Relaxed structures: amorphous Si37Te40Se23

A learned potential made each cell by melting and quenching, and DFT then relaxed it at 0 K.

A cell of the glass, with its volume free (23 Se, 37 Si and 40 Te atoms), relaxed in r2SCAN+rVV10:
100
Lattice="14.866 0 0 0 14.866 0 0 0 14.866" pbc="T T T"
Si 7.227 2.589 0.419
Si 2.425 5.502 0.374
Te 4.634 2.661 0.545
Te 11.059 10.055 0.575
Te 2.839 14.092 0.588
Se 11.289 0.899 0.835
Te 6.02 11.323 0.812
Si 10.51 3.05 0.913
Te 0.96 3.496 0.901
Si 12.8 8.221 0.865
Se 3.166 8.995 0.88
Si 11.436 6.304 0.968
Si 1.454 7.508 0.967
Si 4.272 4.991 1.692
Se 12.19 4.309 1.828
Te 6.225 6.472 1.803
Te 0.08 11.213 1.943
Si 4.004 12.29 1.957
Se 8.585 3.163 2.182
Se 9.61 6.847 2.247
Se 14.628 0.401 2.404
Si 2.744 2.537 2.425
Si 2.486 10.532 2.512
Si 2.029 0.308 2.733
Si 10.255 9.013 2.736
Si 13.927 9.019 2.711
Te 0.479 7.024 3.231
Se 6.075 0.313 3.542
Se 8.426 10.011 3.71
Si 4.679 13.414 3.921
Te 3.536 4.313 4.015
Te 12.106 9.199 4.437
Si 13.776 0.616 4.542
Se 11.879 1.919 4.7
Se 2.648 14.24 4.7
Te 2.655 9.849 4.85
Te 12.806 13.258 5.128
Te 5.492 11.543 5.408
Te 7.615 3.101 5.538
Se 0.141 11.849 5.519
Si 7.13 0.611 5.62
Te 9.155 13.984 5.657
Te 12.785 5.359 5.783
Se 0.323 1.866 5.869
Si 8.774 9.259 5.88
Se 9.315 7.026 5.964
Si 13.174 2.935 6.31
Si 7.298 12.708 6.865
Se 6.76 9.204 7.009
Se 5.813 5.915 7.226
Te 14.102 8.705 7.192
Se 10.197 10.542 7.167
Te 4.166 2.654 7.456
Si 6.434 3.749 7.644
Si 7.666 7.18 7.555
Te 5.95 14.682 7.71
Si 0.336 12.181 7.817
Si 13.848 6.318 7.887
Te 0.961 4.811 8.349
Si 8.47 11.392 8.501
Se 2.25 13.264 8.519
Te 13.053 13.268 8.542
Te 12.44 2.292 8.64
Si 0.506 10.097 8.844
Se 2.694 9.53 8.872
Te 8.154 3.18 9.424
Si 13.913 3.974 9.818
Si 3.216 11.585 9.786
Te 9.265 13.486 9.809
Te 8.631 7.294 9.855
Se 5.406 11.948 9.865
Te 3.263 2.639 10.097
Te 12.649 6.157 10.088
Si 8.169 9.771 10.286
Se 5.575 5.35 10.765
Si 13.14 12.689 10.985
Te 14.59 10.525 11.291
Te 0.858 0.728 11.401
Te 10.473 9.904 11.411
Si 10.829 12.37 11.419
Si 6.657 3.486 11.486
Te 5.194 1.377 11.574
Se 4.504 8.482 11.826
Te 10.528 1.976 12.003
Te 14.708 3.203 12.07
Si 6.508 9.576 12.061
Te 2.431 11.517 12.226
Si 4.873 6.396 12.653
Te 5.57 11.895 12.838
Te 13.821 14.179 12.877
Se 2.845 5.388 12.988
Te 11.122 5.98 13.321
Si 9.912 3.824 13.621
Si 7.591 4.148 13.561
Se 10.367 12.99 13.618
Te 7.991 8.356 13.739
Si 9.995 0.36 13.884
Te 14.547 7.737 14.008
Si 6.651 6.266 14.178
Te 7.516 0.246 14.439

A cell of the glass, with its volume free (23 Se, 37 Si and 40 Te atoms), relaxed in r2SCAN+rVV10:
100
Lattice="14.8746 0 0 0 14.8746 0 0 0 14.8746" pbc="T T T"
Se 7.168 2.165 0.007
Te 5.751 13.568 0.043
Si 7.918 5.798 0.406
Te 12.165 6.008 0.53
Te 14.334 9.735 0.696
Si 13.554 0.136 0.846
Te 3.05 1.517 0.924
Te 11.215 14.181 1.114
Si 12.226 8.421 1.421
Si 7.667 3.792 1.563
Si 10.057 9.27 1.566
Si 0.733 2.287 1.666
Te 0.806 6.05 1.789
Te 2.554 11.848 2.018
Te 7.859 7.537 2.211
Si 4.963 12.538 2.195
Te 9.911 3.19 2.518
Se 6.304 10.767 2.715
Te 0.016 0.196 2.943
Te 5.706 3.909 3.165
Si 0.685 4.069 3.161
Te 3.777 7.645 3.211
Te 8.164 14.022 3.268
Si 5.953 6.387 3.58
Se 9.902 10.512 3.57
Te 12.817 7.876 3.806
Te 5.45 14.452 3.796
Si 9.092 1.392 4.074
Si 4.835 9.754 4.195
Te 13.344 12.154 4.251
Si 2.862 11.047 4.407
Se 2.501 3.334 4.452
Se 13.638 3.772 4.451
Si 11.889 10.095 4.588
Se 1.344 9.559 5.237
Te 11.184 0.825 5.381
Te 9.331 6.958 5.631
Si 6.787 6.917 5.744
Te 7.566 2.15 5.932
Te 2.416 13.026 5.925
Si 1.928 4.324 6.401
Te 5.952 9.251 6.394
Si 14.439 4.502 6.465
Si 13.665 11.885 6.73
Te 3.112 6.539 6.815
Si 9.225 0.533 6.94
Si 1.016 11.168 6.86
Te 8.432 12.993 7.037
Te 13.528 6.787 7.055
Te 11.811 10.199 7.148
Te 6.489 5.362 7.723
Si 8.93 6.006 7.919
Te 13.489 14.141 7.936
Se 13.687 3.367 8.344
Se 10.356 4.267 8.334
Te 2.659 3.029 8.445
Te 5.31 12.203 8.449
Te 4.657 0.004 8.596
Si 12.406 5.245 8.683
Se 1.52 10.224 8.908
Se 9.689 0.919 9.14
Si 2.877 5.468 9.077
Si 8.854 13.67 9.417
Se 9.018 7.512 9.642
Si 3.535 10.93 9.738
Te 0.701 14.303 9.775
Se 1.072 6.411 10.135
Se 4.558 8.951 10.341
Se 10.326 12.162 10.352
Se 12.546 6.398 10.655
Se 4.446 5.665 10.752
Si 5.56 0.526 10.925
Te 6.702 2.756 11.046
Si 10.321 6.471 11.191
Si 7.357 13.854 11.219
Te 13.608 11.033 11.508
Si 14.026 13.533 11.627
Se 12.308 0.149 11.717
Se 7.03 11.634 11.741
Si 2.453 5.867 11.856
Te 2.992 11.703 12.194
Si 10.674 13.461 12.21
Se 3.734 0.487 12.317
Te 9.813 4.296 12.355
Si 3.815 9.228 12.502
Te 1.605 3.653 12.636
Se 8.864 14.792 12.715
Se 10.012 8.01 12.853
Si 5.441 11.707 13.313
Si 5.895 3.391 13.41
Si 3.66 2.494 13.535
Te 2.414 7.545 13.717
Se 6.056 5.654 13.846
Si 13.354 11.405 14.015
Si 9.97 6.107 14.148
Te 0.097 13.445 14.106
Se 5.354 9.604 14.164
Si 11.217 12.38 14.231
Te 9.261 10.952 14.707
Te 13.765 2.442 14.812

A cell of the glass, with its volume free (23 Se, 37 Si and 40 Te atoms), relaxed in r2SCAN+rVV10:
100
Lattice="15.0195 0 0 0 15.0195 0 0 0 15.0195" pbc="T T T"
Se 2.513 2.539 0.055
Te 12.388 7.605 0.08
Si 2.969 6.452 0.269
Se 7.114 13.538 0.272
Si 1.858 12.515 0.487
Si 0.04 13.901 0.851
Se 1.478 10.292 0.984
Te 9.861 10.63 0.956
Te 0.699 5.802 1.097
Te 12.999 12.472 1.118
Te 6.556 3.795 1.436
Se 3.756 13.406 1.435
Si 1.651 3.612 1.889
Te 4.473 7.393 2.045
Te 8.842 7.312 2.205
Si 11.355 7.323 2.357
Te 14.543 2.489 2.548
Si 0.184 0.075 2.876
Si 5.063 5.135 3.021
Te 8.543 3.073 3.324
Te 12.202 5.166 3.325
Te 3.143 3.722 3.925
Si 8.547 5.482 3.901
Te 12.396 9.083 3.892
Te 7.355 12.116 4.065
Se 13.401 14.393 4.131
Te 2.053 14.732 4.519
Se 14.967 11.337 4.569
Te 9.768 13.529 4.8
Te 0.933 7.781 4.939
Te 6.364 6.124 4.991
Se 3.561 10.935 5.183
Si 0.04 13.475 5.403
Te 10.557 5.627 5.584
Si 1.487 10.114 5.737
Si 11.188 8.227 5.931
Te 9.073 9.515 6.217
Si 6.523 12.656 6.349
Se 5.598 14.758 6.257
Te 3.028 6.924 6.479
Te 11.555 0.4 6.772
Si 9.83 11.964 6.771
Si 4.809 11.241 7.1
Te 5.006 3.441 7.321
Se 1.043 3.742 7.49
Se 14.921 13.485 7.686
Te 8.626 1.789 7.808
Se 12.461 7.968 7.815
Se 11.796 11.688 7.908
Te 5.907 9.16 8.035
Se 8.064 12.617 8.075
Se 2.484 0.53 8.192
Te 1.005 10.152 8.201
Si 12.669 13.818 8.213
Si 4.535 14.585 8.267
Si 2.876 2.755 8.435
Te 8.791 6.224 8.418
Te 12.256 3.876 8.614
Si 2.204 7.965 8.616
Se 3.905 12.447 8.831
Si 6.475 2.34 9.059
Si 10.685 7.721 9.316
Si 10.217 2.704 9.544
Si 0.794 4.407 9.673
Se 14.783 1.141 10.041
Te 0.37 6.843 9.994
Se 5.673 0.434 10.05
Te 4.24 8.344 10.075
Te 9.554 9.822 10.058
Si 8.939 4.523 10.341
Si 13.917 3.212 10.404
Si 12.956 14.82 10.446
Se 2.714 3.553 10.589
Si 11.019 1.071 11.05
Te 6.658 3.848 11.064
Te 9.354 14.24 11.327
Te 11.798 6.838 11.419
Te 0.736 12.15 11.398
Si 9.642 5.757 12.182
Si 9.209 9.149 12.444
Si 13.961 13.708 12.351
Se 12.545 10.449 12.724
Se 7.785 10.984 12.651
Se 4.382 13.186 12.741
Te 13.406 3.672 12.836
Se 7.995 7.228 12.862
Si 11.266 2.283 13.077
Te 2.644 7.795 13.197
Si 2.434 12.103 13.251
Si 10.381 13.635 13.555
Si 12.452 12.512 13.676
Te 14.992 0.415 13.87
Te 9.689 4.034 14.015
Si 10.954 9.419 14.024
Si 2.963 10.043 14.266
Te 4.175 4.357 14.397
Si 8.704 12.191 14.358
Si 5.109 12.536 14.822
Se 5.163 10.238 14.929
Te 10.859 0.662 14.998

A cell of the glass, with its volume free (23 Se, 37 Si and 40 Te atoms), relaxed in r2SCAN+rVV10:
100
Lattice="15.058 0 0 0 15.058 0 0 0 15.058" pbc="T T T"
Si 1.704 3.858 0.044
Se 2.423 13.06 0.088
Si 0.708 11.543 0.348
Te 11.893 10.069 0.496
Si 4.313 11.782 0.494
Te 6.802 8.909 0.699
Te 11.628 2.574 0.843
Te 14.838 5.435 0.801
Si 11.911 12.493 1.16
Se 1.333 9.526 1.265
Te 3.756 4.354 1.382
Te 14.306 13.15 1.649
Se 5.871 12.795 1.878
Si 3.382 10.226 1.967
Te 9.255 0.098 2.422
Te 4.854 8.304 2.574
Si 10.462 13.022 2.9
Si 11.905 3.8 3.023
Te 8.689 11.256 2.994
Se 10.579 5.685 3.085
Te 3.493 0.326 3.278
Si 14.114 4.609 3.265
Si 4.537 13.135 3.739
Te 7.768 2.99 3.815
Se 2.879 11.557 3.79
Te 0.695 2.868 3.962
Te 10.351 9.444 4.236
Se 13.805 10.026 4.223
Si 9.031 4.957 4.643
Si 9.305 1.107 4.836
Te 7.377 6.828 4.909
Se 11.588 13.255 4.858
Te 11.668 2.297 4.96
Te 13.621 6.352 4.96
Te 4.561 3.89 5.23
Te 2.205 8.585 5.215
Si 12.022 11.047 5.228
Si 4.238 1.387 5.44
Si 5.65 13.123 5.872
Si 2.163 3.585 5.97
Si 0.232 10.021 5.961
Te 6.45 0.431 6.157
Te 7.511 11.457 6.24
Si 0.639 6.923 6.296
Te 0.638 12.497 6.321
Se 9.836 4.792 6.799
Te 2.377 1.402 7.195
Si 8.238 6.374 7.249
Te 12.989 0.092 7.538
Se 1.564 5.209 7.476
Se 4.3 12.585 7.682
Te 12.009 11.071 7.768
Te 14.543 8.505 7.89
Si 13.846 12.811 7.991
Se 4.924 9.03 8.067
Si 5.955 11.066 8.17
Te 8.935 8.547 8.339
Te 8.773 0.565 9.003
Te 13.76 3.329 9.039
Te 6.547 5.592 8.975
Si 6.614 8.072 9.27
Si 12.922 1.066 9.856
Se 7.269 11.321 10.09
Te 14.931 12.574 10.24
Si 10.709 0.629 10.633
Se 11.274 5.893 10.623
Te 1.784 0.881 10.922
Te 5.805 2.323 10.921
Te 10.87 13.178 10.893
Si 13.229 4.758 11.022
Si 14.532 14.899 11.129
Si 6.666 9.386 11.198
Si 7.804 0.833 11.353
Te 11.875 9.675 11.435
Te 14.69 6.696 11.741
Te 4.523 13.527 11.931
Si 12.274 7.297 12.129
Se 9.686 1.693 12.405
Se 4.75 9.691 12.403
Se 13.194 3.215 12.729
Te 8.47 8.343 12.653
Si 6.723 14.33 12.806
Se 1.967 4.315 12.873
Si 2.461 2.043 13.038
Si 12.22 13.146 13
Se 4.762 6.38 13.095
Si 4.839 2.31 13.262
Se 0.11 10.765 13.316
Se 13.897 14.699 13.298
Si 12.89 10.907 13.399
Si 5.369 11.68 13.423
Se 7.579 12.339 13.664
Si 6.743 7.056 14.046
Si 5.137 4.428 14.277
Te 11.392 6.585 14.428
Si 12.717 4.421 14.606
Se 10.803 13.765 14.658
Te 6.233 0.857 14.76
Te 7.543 4.826 14.921
Se 1.282 1.607 14.979

A cell of the glass, with its volume free (23 Se, 37 Si and 40 Te atoms), relaxed in r2SCAN+rVV10:
100
Lattice="14.9271 0 0 0 14.9271 0 0 0 14.9271" pbc="T T T"
Si 3.336 4.43 0.057
Si 6.667 5.824 0.165
Se 4.786 11.757 0.312
Se 14.788 13.244 0.482
Te 14.81 6.7 0.594
Si 6.423 13.314 0.597
Te 8.675 9.669 0.837
Si 8.484 12.133 0.812
Se 8.709 1.503 1.249
Si 12.875 2.271 1.238
Si 1.838 13.98 1.426
Se 11.6 4.148 1.492
Se 4.374 8.41 1.591
Se 1.217 9.994 1.75
Si 10.119 14.688 1.807
Te 0.267 3.081 1.904
Si 3.814 12.837 2.077
Se 3.272 4.819 2.304
Te 5.569 14.591 2.596
Te 7.086 5.686 2.651
Si 4.709 6.555 2.848
Te 12.258 0.465 2.869
Se 12.792 11.61 2.984
Te 9.246 12.792 3.174
Si 14.92 10.961 3.447
Se 1.299 14.77 3.519
Te 11.048 7.986 3.933
Te 3.598 11.55 4.261
Si 1.333 12.637 4.443
Te 7.18 9.3 4.478
Si 12.388 10.036 4.599
Se 14.531 9.31 4.989
Te 3.678 7.058 5.075
Te 3.161 2.838 5.649
Si 9.224 8.369 5.632
Te 14.214 1.797 5.789
Te 7.28 2.28 5.858
Si 5.582 8.315 6.172
Se 11.402 11.326 6.182
Se 10.926 3.713 6.357
Te 8.593 6.107 6.59
Se 0.492 12.851 6.556
Te 4.443 14.095 7.016
Si 5.201 2.927 7.22
Si 1.251 2.428 7.278
Si 10.344 9.626 7.273
Se 4.998 10.209 7.271
Si 12.361 2.299 7.449
Si 9.259 2.562 7.485
Si 6.45 6.751 7.728
Si 2.17 13.583 7.998
Te 10.649 0.529 8.107
Te 12.077 7.992 8.156
Se 5.09 4.942 8.343
Te 1.234 9.914 8.315
Te 8.607 10.799 8.638
Si 4.964 1.058 8.671
Te 0.566 4.393 8.721
Si 1.474 0.708 8.855
Si 13.538 2.951 9.386
Si 4.762 9.323 9.353
Te 8.701 3.987 9.519
Te 2.716 7.927 9.538
Si 2.228 11.857 9.631
Te 7.072 0.141 9.75
Te 14.192 0.564 10.062
Te 6.537 7.69 10.09
Si 12.358 9.107 10.418
Te 12.244 11.647 10.399
Te 3.255 1.384 10.49
Te 4.544 11.505 10.612
Si 9.893 10.809 10.81
Si 7.688 2.228 11.018
Te 12.209 4.162 11.148
Te 14.399 7.985 11.41
Se 10.378 8.681 11.57
Te 0.923 12.678 11.638
Te 5.801 3.743 11.85
Te 8.198 11.874 12.287
Se 9.424 1.769 12.476
Se 0.776 3.472 12.7
Si 13.483 3.528 13.232
Se 5.66 9.1 13.157
Te 1.965 10.631 13.181
Te 3.179 6.277 13.296
Si 8.053 9.098 13.274
Te 8.398 6.309 13.49
Se 6.486 14.665 13.627
Si 13.496 8.018 13.773
Se 11.577 6.773 13.886
Se 12.839 1.451 14.04
Si 8.555 0.48 14.123
Te 12.781 10.332 14.422
Te 2.8 0.576 14.555
Te 5.721 3.393 14.632
Si 5.046 7.445 14.552
Se 10.076 13.619 14.576
Si 1.637 2.794 14.73
Si 12.908 5.2 14.851
Si 0.211 11.037 14.919

A cell of the glass, with its volume free (23 Se, 37 Si and 40 Te atoms), relaxed in r2SCAN+rVV10:
100
Lattice="14.9003 0 0 0 14.9003 0 0 0 14.9003" pbc="T T T"
Se 12.558 9.496 0.188
Te 0.765 12.947 0.259
Se 4.845 10.79 0.405
Si 11.912 14.881 0.359
Te 2.164 3.634 0.916
Te 9.985 1.55 1.052
Te 13.775 1.664 1.074
Te 2.969 7.364 1.622
Si 9.993 11.524 1.637
Si 0.694 0.078 1.8
Te 4.891 0.389 1.796
Si 11.8 13.071 1.85
Te 7.909 12.92 1.951
Te 7.349 7.369 2.111
Si 2.653 1.474 2.212
Se 6.538 3.885 2.224
Si 4.192 9.513 2.207
Si 14.049 12.335 2.156
Si 12.501 9.149 2.449
Si 9.283 14.844 2.834
Te 13.057 6.749 2.966
Se 14.422 10.252 3.033
Se 10.034 4.61 3.168
Si 6.197 1.927 3.385
Si 7.876 5.283 3.458
Si 5.859 8.683 3.642
Te 10.397 9.884 3.551
Te 2.976 11.167 3.667
Se 14.884 13.844 3.685
Se 11.111 13.957 3.899
Te 1.406 4.602 4.296
Se 7.978 0.959 4.428
Si 2.702 2.43 4.365
Te 12.752 2.762 4.801
Te 7.176 10.372 4.962
Te 4.333 7.501 5.271
Te 4.959 2.628 5.443
Si 10.162 5.213 5.361
Te 12.226 6.812 5.582
Se 7.899 5.661 5.732
Si 3.019 9.667 5.706
Te 1.323 1.05 5.919
Si 0.06 3.208 5.922
Te 0.892 8.371 6.245
Si 11.207 3.529 6.623
Se 0.058 12.139 6.92
Se 10.045 1.617 7.076
Te 11.934 9.71 7.243
Si 6.19 10.361 7.272
Te 3.844 11.317 7.495
Si 14.427 10.017 7.602
Te 3.219 4.568 8.111
Se 7.849 11.749 8.058
Te 0.247 4.272 8.23
Se 6.783 1.761 8.434
Te 13.535 0.637 8.462
Te 6.13 8.237 8.63
Si 13.672 13.042 8.601
Te 11.399 12.068 8.691
Te 12.268 4.149 8.761
Si 8.954 2.134 9.006
Te 2.985 0.342 9.194
Te 9.629 6.641 9.588
Si 3.568 2.762 9.732
Si 0.606 0.335 10.044
Te 0.14 9.828 10.093
Se 9.755 0.405 10.274
Si 5.863 2.708 10.277
Si 9.106 4.218 10.268
Te 14.085 7.038 10.288
Si 7.219 11.751 10.269
Se 6.013 13.703 10.521
Se 6.869 4.757 10.594
Si 6.014 9.737 10.653
Te 0.01 12.826 10.823
Si 11.581 7.207 11.082
Te 3.739 10.541 11.423
Si 8.024 14.326 11.428
Te 11.181 9.583 11.75
Si 2.506 2.628 11.821
Se 8.901 12.251 11.76
Te 0.167 1.832 12.044
Te 10.451 3.523 12.352
Si 5.902 1.811 12.471
Te 6.693 8.319 12.624
Se 2.288 6.26 12.703
Si 0.138 7.106 12.738
Se 3.78 0.823 12.975
Si 11.373 5.788 12.952
Te 11.929 14.08 12.982
Se 7.619 0.637 13.347
Si 4.575 9.383 13.493
Se 5.652 3.724 13.75
Te 0.696 9.405 13.658
Si 3.493 3.057 13.828
Te 13.655 5.455 14.049
Si 2.777 8.033 14.117
Si 10.572 8.955 14.135
Se 9.875 6.784 14.376
Se 8.971 10.411 14.792
